Relaxed structures: Fm-3m Cu(100) on Cmc21 SrBi2Ta2O9(100)

5 cells of Cu(100) on 1 of SrBi2Ta2O9(100), with [031] along [001]; the film is strained by −2.0% and −2.2% in the plane and +2.6% along its normal. The learned potential PET-MAD placed the film on the substrate, for up to three pairs of terminations. DFT then relaxed up to 6 Å on each side of the interface, with the rest of the substrate held and the rest of the film rigid, and the same atoms of each slab alone.

The slab of Cmc21 SrBi2Ta2O9(100) alone (8 Bi, 36 O, 4 Sr and 8 Ta atoms), relaxed in r2SCAN+rVV10:
56
Lattice="5.518 0 0 0 5.5331 0 0 0 38.4" pbc="T T F"
O 1.394 0.342 6.726
O 4.155 5.213 6.726
Bi 5.297 0.95 7.835
Bi 2.537 4.596 7.823
O 2.872 0.779 9.136
O 0.115 4.758 9.136
Ta 2.834 1.353 10.938
O 4.294 2.709 10.876
O 1.533 2.82 10.882
Ta 0.074 4.178 10.936
O 1.445 0.042 11.396
O 4.205 5.49 11.397
Sr 0.034 1.392 13.014
O 2.891 1.611 13.014
O 0.132 3.922 13.014
Sr 2.792 4.141 13.014
O 1.41 0.084 14.726
O 4.169 5.449 14.726
Ta 2.833 1.373 15.115
O 4.364 2.648 15.115
O 1.605 2.885 15.115
Ta 0.073 4.16 15.115
O 2.911 1.032 16.964
O 0.152 4.501 16.964
Bi 5.305 1.216 17.958
Bi 2.546 4.317 17.958
O 1.296 0.055 19.235
O 4.055 2.712 19.17
O 1.296 2.821 19.17
O 4.055 5.478 19.235
Bi 2.546 1.55 20.446
Bi 5.305 3.983 20.446
O 0.152 1.734 21.441
O 2.911 3.799 21.441
O 1.605 0.118 23.29
Ta 0.073 1.393 23.289
Ta 2.833 4.14 23.289
O 4.364 5.415 23.29
O 4.169 2.682 23.678
O 1.41 2.851 23.678
O 0.132 1.156 25.391
Sr 2.792 1.375 25.391
Sr 0.034 4.158 25.391
O 2.891 4.378 25.391
O 4.206 2.727 27.005
O 1.447 2.806 27.005
O 1.524 0.049 27.533
Ta 0.074 1.415 27.469
Ta 2.833 4.12 27.468
O 4.284 5.484 27.534
O 0.125 2.005 29.264
O 2.885 3.531 29.262
Bi 2.533 1.822 30.591
Bi 5.293 3.73 30.574
O 4.153 2.458 31.67
O 1.394 3.111 31.666

The strained slab of Fm-3m Cu(100) alone (35 Cu atoms), relaxed in r2SCAN+rVV10:
35
Lattice="5.518 0 0 0 5.5331 0 0 0 24" pbc="T T F"
Cu 2.456 0.643 6.562
Cu 4.662 1.75 6.562
Cu 1.351 2.856 6.562
Cu 3.559 3.963 6.562
Cu 0.248 5.07 6.562
Cu 4.111 0.09 8.345
Cu 0.8 1.196 8.345
Cu 3.007 2.303 8.345
Cu 5.215 3.41 8.344
Cu 1.904 4.516 8.344
Cu 2.456 0.643 10.174
Cu 4.663 1.75 10.174
Cu 1.352 2.856 10.174
Cu 3.559 3.963 10.174
Cu 0.249 5.069 10.175
Cu 4.111 0.089 12.002
Cu 0.801 1.196 12.002
Cu 3.008 2.303 12.002
Cu 5.215 3.409 12.002
Cu 1.904 4.516 12.002
Cu 2.456 0.644 13.806
Cu 4.663 1.75 13.806
Cu 1.353 2.857 13.806
Cu 3.56 3.964 13.806
Cu 0.249 5.07 13.806
Cu 4.11 0.089 15.626
Cu 0.799 1.195 15.626
Cu 3.006 2.302 15.626
Cu 5.213 3.409 15.626
Cu 1.903 4.515 15.626
Cu 2.454 0.642 17.395
Cu 4.661 1.749 17.395
Cu 1.35 2.855 17.395
Cu 3.557 3.962 17.395
Cu 0.246 5.069 17.395
